Relaxed structures from a DFT study of Sb substituting for Si at the (103)[010] symmetric tilt grain boundary in C11b WSi2

They can include metastable forms and reference structures, such as a clean host or a free molecule. Learned potentials proposed many of the starting structures, and made any amorphous part.

A slab (SbSi139W70), relaxed in r2SCAN with the first 15 atoms held:
210
Lattice="8.029 -6.1993 0 8.029 6.1993 0 0 0 39.41" pbc="T T F"
Si 8.028 -5.709 20.717
W 6.422 -3.69 20.716
W 9.634 -3.69 20.716
Si 4.816 -1.646 20.717
Si 8.028 -1.646 20.717
Si 11.24 -1.646 20.717
Si 3.211 0.49 20.717
Si 6.422 0.49 20.717
Si 9.634 0.49 20.717
Si 12.845 0.49 20.717
W 4.816 2.509 20.716
W 8.028 2.509 20.716
W 11.24 2.509 20.716
Si 6.422 4.553 20.717
Si 9.634 4.553 20.717
Si 3.217 -0.508 6.495
Si 6.428 -0.508 6.495
Si 9.64 -0.508 6.495
Si 12.851 -0.508 6.495
Si 8.034 5.691 6.495
Si 6.42 -4.494 6.586
Si 9.632 -4.494 6.587
Si 4.814 1.705 6.586
Si 8.026 1.706 6.587
Si 11.237 1.705 6.586
W 4.821 -2.532 6.668
W 8.033 -2.532 6.668
W 11.244 -2.532 6.668
W 6.427 3.667 6.668
W 9.639 3.667 6.668
W 1.607 -0.01 8.55
W 4.818 -0.01 8.55
W 8.03 -0.01 8.55
W 11.242 -0.01 8.55
W 14.453 -0.01 8.55
Si 8.031 -4.152 8.564
Si 3.214 -2.097 8.561
Si 6.425 -2.097 8.561
Si 9.637 -2.097 8.561
Si 12.848 -2.097 8.561
Si 3.213 2.048 8.564
Si 6.425 2.048 8.564
Si 9.637 2.048 8.564
Si 12.848 2.048 8.564
Si 8.031 4.102 8.561
Si 8.03 -5.789 10.571
W 6.424 -3.73 10.618
W 9.636 -3.73 10.618
Si 4.819 -1.666 10.596
Si 8.03 -1.666 10.595
Si 11.242 -1.666 10.596
Si 3.213 0.411 10.571
Si 6.425 0.411 10.571
Si 9.636 0.411 10.571
Si 12.848 0.411 10.571
W 4.819 2.47 10.618
W 8.03 2.47 10.618
W 11.242 2.47 10.618
Si 6.425 4.534 10.596
Si 9.636 4.534 10.595
Si 4.819 -3.307 12.607
Si 8.03 -3.307 12.607
Si 11.242 -3.307 12.607
W 3.213 -1.244 12.62
W 6.424 -1.244 12.62
W 9.636 -1.244 12.62
W 12.848 -1.244 12.62
Si 1.607 0.815 12.62
Si 4.819 0.815 12.62
Si 8.03 0.815 12.62
Si 11.242 0.815 12.62
Si 14.453 0.815 12.62
Si 6.425 2.893 12.607
Si 9.636 2.893 12.607
W 8.03 4.955 12.62
W 8.03 -4.953 14.645
Si 6.424 -2.892 14.65
Si 9.636 -2.892 14.65
Si 1.607 -0.812 14.628
Si 4.819 -0.812 14.628
Si 8.03 -0.812 14.628
Si 11.242 -0.812 14.628
Si 14.453 -0.812 14.628
W 3.213 1.247 14.645
W 6.424 1.247 14.645
W 9.636 1.247 14.645
W 12.847 1.247 14.645
Si 4.818 3.307 14.65
Si 8.03 3.307 14.65
Si 11.242 3.307 14.65
Si 6.424 -4.521 16.652
Si 9.636 -4.521 16.652
W 4.818 -2.46 16.666
W 8.03 -2.46 16.666
W 11.241 -2.46 16.666
Si 3.212 -0.406 16.667
Si 6.424 -0.406 16.667
Si 9.635 -0.406 16.667
Si 12.847 -0.406 16.667
Si 4.818 1.678 16.652
Si 8.03 1.678 16.652
Si 11.241 1.678 16.652
W 6.424 3.739 16.666
W 9.636 3.739 16.666
Si 8.03 5.794 16.667
Si 8.029 -4.115 18.688
Si 3.212 -2.034 18.69
Si 6.424 -2.034 18.69
Si 9.635 -2.034 18.69
Si 12.847 -2.034 18.69
W 1.607 0.023 18.677
W 4.819 0.023 18.678
W 8.03 0.023 18.677
W 11.242 0.023 18.678
W 14.453 0.023 18.677
Si 3.212 2.085 18.688
Si 6.424 2.085 18.688
Si 9.635 2.085 18.688
Si 12.847 2.085 18.688
Si 8.03 4.166 18.69
Si 8.027 -4.116 22.747
Si 3.21 -2.036 22.746
Si 6.421 -2.036 22.746
Si 9.633 -2.036 22.746
Si 12.843 -2.036 22.746
Si 3.209 2.083 22.747
Si 6.421 2.084 22.747
Si 9.633 2.084 22.747
Si 12.844 2.083 22.748
Si 8.027 4.164 22.746
W 1.602 0.022 22.753
W 4.813 0.022 22.754
W 8.025 0.023 22.752
W 11.237 0.022 22.754
W 14.448 0.022 22.753
Si 6.422 -4.521 24.785
Si 9.632 -4.521 24.785
W 4.816 -2.461 24.764
W 8.027 -2.461 24.764
W 11.238 -2.461 24.764
Si 3.21 -0.405 24.767
Si 6.421 -0.405 24.766
Si 9.632 -0.405 24.766
Si 12.844 -0.405 24.767
Si 4.814 1.679 24.784
Si 8.027 1.68 24.782
Si 11.24 1.679 24.784
W 6.421 3.739 24.764
W 9.633 3.739 24.765
Si 8.027 5.795 24.768
W 8.027 -4.952 26.793
Si 6.423 -2.893 26.791
Si 9.631 -2.893 26.791
Si 1.604 -0.812 26.805
Si 4.817 -0.816 26.804
Si 8.027 -0.815 26.804
Si 11.237 -0.816 26.804
Si 14.45 -0.812 26.804
W 3.207 1.247 26.793
W 6.42 1.248 26.788
W 9.633 1.248 26.788
W 12.847 1.248 26.793
Si 4.813 3.307 26.789
Si 8.027 3.309 26.788
Si 11.24 3.307 26.789
Si 4.827 -3.301 28.849
Si 11.227 -3.301 28.849
W 3.212 -1.237 28.789
W 6.423 -1.241 28.792
W 9.631 -1.24 28.793
W 12.842 -1.236 28.788
Si 1.597 0.826 28.826
Si 4.816 0.829 28.81
Si 8.027 0.822 28.81
Si 11.238 0.829 28.809
Si 14.458 0.826 28.825
Si 6.42 2.903 28.833
Si 9.634 2.903 28.834
W 8.027 4.966 28.797
Si 8.028 -3.297 28.852
Si 4.802 -1.652 30.835
Si 11.253 -1.65 30.833
Si 3.206 0.399 30.841
Si 6.42 0.396 30.839
Si 9.633 0.396 30.84
Si 12.849 0.399 30.839
W 4.819 2.479 30.846
W 11.236 2.479 30.848
Si 6.42 4.531 30.843
Si 9.633 4.532 30.843
Si 8.027 -5.792 30.891
W 6.413 -3.713 30.884
W 9.642 -3.712 30.885
Si 8.026 -1.675 30.862
W 8.027 2.475 30.851
W 4.804 -0.021 32.733
W 8.027 -0.02 32.734
W 11.252 -0.018 32.733
Si 3.252 -2.035 32.845
Si 12.79 -2.037 32.846
Si 6.381 -1.94 32.801
Si 9.67 -1.938 32.797
W 1.644 -0.075 32.753
W 14.41 -0.076 32.753
Si 8.024 4.185 32.799
Si 3.225 1.995 32.91
Si 6.41 1.991 32.901
Si 9.646 1.994 32.902
Si 12.839 1.996 32.908
Sb 8.031 -4.235 33.544

A slab (SbSi139W70), relaxed in r2SCAN with the first 15 atoms held:
210
Lattice="8.029 -6.1993 0 8.029 6.1993 0 0 0 39.41" pbc="T T F"
Si 8.028 -5.709 20.717
W 6.422 -3.69 20.716
W 9.634 -3.69 20.716
Si 4.816 -1.646 20.717
Si 8.028 -1.646 20.717
Si 11.24 -1.646 20.717
Si 3.211 0.49 20.717
Si 6.422 0.49 20.717
Si 9.634 0.49 20.717
Si 12.845 0.49 20.717
W 4.816 2.509 20.716
W 8.028 2.509 20.716
W 11.24 2.509 20.716
Si 6.422 4.553 20.717
Si 9.634 4.553 20.717
Sb 9.633 -4.629 5.917
Si 3.193 -0.593 6.517
Si 6.436 -0.486 6.47
Si 9.638 -0.498 6.525
Si 12.847 -0.485 6.469
Si 8.058 5.603 6.522
Si 6.371 -4.445 6.613
Si 8.002 1.685 6.588
Si 11.266 1.686 6.59
Si 4.863 1.755 6.616
W 4.807 -2.518 6.676
W 7.985 -2.485 6.671
W 11.288 -2.482 6.671
W 9.637 3.615 6.677
W 6.437 3.68 6.675
Si 8.051 -4.147 8.534
Si 9.636 -2.108 8.538
W 1.608 -0.021 8.548
W 4.815 -0.003 8.531
W 14.459 -0.003 8.533
Si 3.192 2.054 8.536
Si 3.202 -2.103 8.582
Si 6.419 -2.086 8.57
Si 12.855 -2.085 8.571
W 8.027 -0.008 8.563
W 11.249 -0.008 8.562
Si 9.637 2.029 8.567
Si 6.432 2.054 8.578
Si 12.843 2.055 8.579
Si 8.043 4.095 8.583
Si 8.035 -5.785 10.561
W 6.425 -3.73 10.613
W 9.637 -3.728 10.607
Si 4.818 -1.662 10.599
Si 8.034 -1.667 10.593
Si 11.239 -1.667 10.593
Si 3.21 0.414 10.561
Si 6.422 0.41 10.574
Si 9.637 0.409 10.577
Si 12.852 0.409 10.574
W 4.819 2.47 10.612
W 8.03 2.47 10.625
W 11.244 2.469 10.625
Si 6.427 4.538 10.599
Si 9.637 4.54 10.594
Si 4.821 -3.306 12.608
Si 8.032 -3.307 12.603
Si 11.241 -3.307 12.603
W 3.213 -1.242 12.62
W 6.424 -1.244 12.619
W 9.637 -1.246 12.619
W 12.849 -1.244 12.619
Si 1.608 0.815 12.614
Si 4.817 0.817 12.619
Si 8.03 0.814 12.622
Si 11.243 0.814 12.622
Si 14.456 0.817 12.619
Si 6.423 2.893 12.608
Si 9.637 2.895 12.611
W 8.031 4.957 12.62
W 8.031 -4.952 14.643
Si 6.425 -2.892 14.649
Si 9.636 -2.892 14.649
Si 1.608 -0.811 14.627
Si 4.819 -0.812 14.627
Si 8.03 -0.812 14.628
Si 11.243 -0.812 14.628
Si 14.454 -0.812 14.627
W 3.213 1.248 14.643
W 6.424 1.247 14.645
W 9.636 1.246 14.646
W 12.848 1.247 14.645
Si 4.818 3.307 14.649
Si 8.03 3.308 14.65
Si 11.243 3.308 14.65
Si 6.425 -4.521 16.651
Si 9.636 -4.521 16.651
W 4.819 -2.46 16.666
W 8.03 -2.46 16.666
W 11.242 -2.46 16.666
Si 3.213 -0.406 16.666
Si 6.424 -0.406 16.667
Si 9.636 -0.406 16.668
Si 12.848 -0.406 16.667
Si 4.818 1.678 16.651
Si 8.03 1.678 16.652
Si 11.242 1.678 16.652
W 6.424 3.739 16.666
W 9.636 3.739 16.666
Si 8.03 5.794 16.667
Si 8.03 -4.115 18.688
Si 3.213 -2.034 18.69
Si 6.424 -2.034 18.69
Si 9.636 -2.034 18.69
Si 12.848 -2.034 18.69
W 1.608 0.023 18.678
W 4.819 0.023 18.678
W 8.031 0.023 18.678
W 11.243 0.023 18.678
W 14.454 0.023 18.678
Si 3.212 2.085 18.688
Si 6.424 2.085 18.688
Si 9.636 2.085 18.688
Si 12.848 2.085 18.688
Si 8.03 4.166 18.69
Si 8.026 -4.116 22.747
Si 3.209 -2.035 22.746
Si 6.42 -2.035 22.746
Si 9.632 -2.035 22.746
Si 12.843 -2.035 22.746
Si 3.209 2.084 22.747
Si 6.42 2.084 22.747
Si 9.632 2.084 22.747
Si 12.844 2.084 22.747
Si 8.026 4.164 22.746
W 1.601 0.023 22.754
W 4.813 0.022 22.754
W 8.024 0.023 22.754
W 11.236 0.023 22.754
W 14.447 0.023 22.754
Si 6.421 -4.52 24.784
Si 9.632 -4.52 24.784
W 4.815 -2.461 24.765
W 8.026 -2.461 24.765
W 11.238 -2.461 24.765
Si 3.209 -0.405 24.767
Si 6.421 -0.405 24.767
Si 9.632 -0.405 24.767
Si 12.844 -0.405 24.767
Si 4.815 1.679 24.784
Si 8.026 1.68 24.784
Si 11.238 1.679 24.784
W 6.421 3.739 24.765
W 9.632 3.739 24.765
Si 8.026 5.794 24.767
W 8.026 -4.952 26.792
Si 6.421 -2.892 26.789
Si 9.632 -2.892 26.789
Si 1.603 -0.814 26.805
Si 4.815 -0.814 26.805
Si 8.026 -0.814 26.805
Si 11.238 -0.814 26.805
Si 14.45 -0.814 26.805
W 3.209 1.248 26.792
W 6.421 1.248 26.792
W 9.632 1.248 26.792
W 12.844 1.248 26.792
Si 4.815 3.308 26.789
Si 8.026 3.308 26.789
Si 11.238 3.308 26.789
Si 4.815 -3.297 28.841
Si 8.027 -3.297 28.841
Si 11.238 -3.297 28.841
W 3.209 -1.237 28.793
W 6.421 -1.237 28.793
W 9.632 -1.237 28.793
W 12.844 -1.237 28.793
Si 1.604 0.827 28.817
Si 4.815 0.827 28.817
Si 8.027 0.827 28.817
Si 11.238 0.827 28.817
Si 14.45 0.827 28.817
Si 6.421 2.903 28.841
Si 9.633 2.903 28.841
W 8.026 4.963 28.793
Si 4.815 -1.659 30.848
Si 8.027 -1.659 30.848
Si 11.239 -1.659 30.848
Si 6.421 4.54 30.848
Si 9.633 4.54 30.848
Si 8.027 -5.804 30.851
W 6.421 -3.717 30.862
W 9.632 -3.717 30.862
Si 3.21 0.396 30.851
Si 6.421 0.396 30.851
Si 9.633 0.396 30.851
Si 12.845 0.396 30.851
W 4.815 2.483 30.862
W 8.026 2.483 30.862
W 11.238 2.483 30.862
W 1.606 -0.039 32.744
W 4.817 -0.039 32.744
W 8.029 -0.039 32.744
W 11.241 -0.039 32.744
W 14.452 -0.039 32.744
Si 3.205 -2.001 32.826
Si 6.417 -2.002 32.826
Si 9.628 -2.001 32.826
Si 12.84 -2.002 32.826
Si 8.022 4.198 32.826
Si 8.03 -4.215 32.917
Si 3.213 1.984 32.917
Si 6.424 1.984 32.917
Si 9.636 1.984 32.917
Si 12.847 1.984 32.917
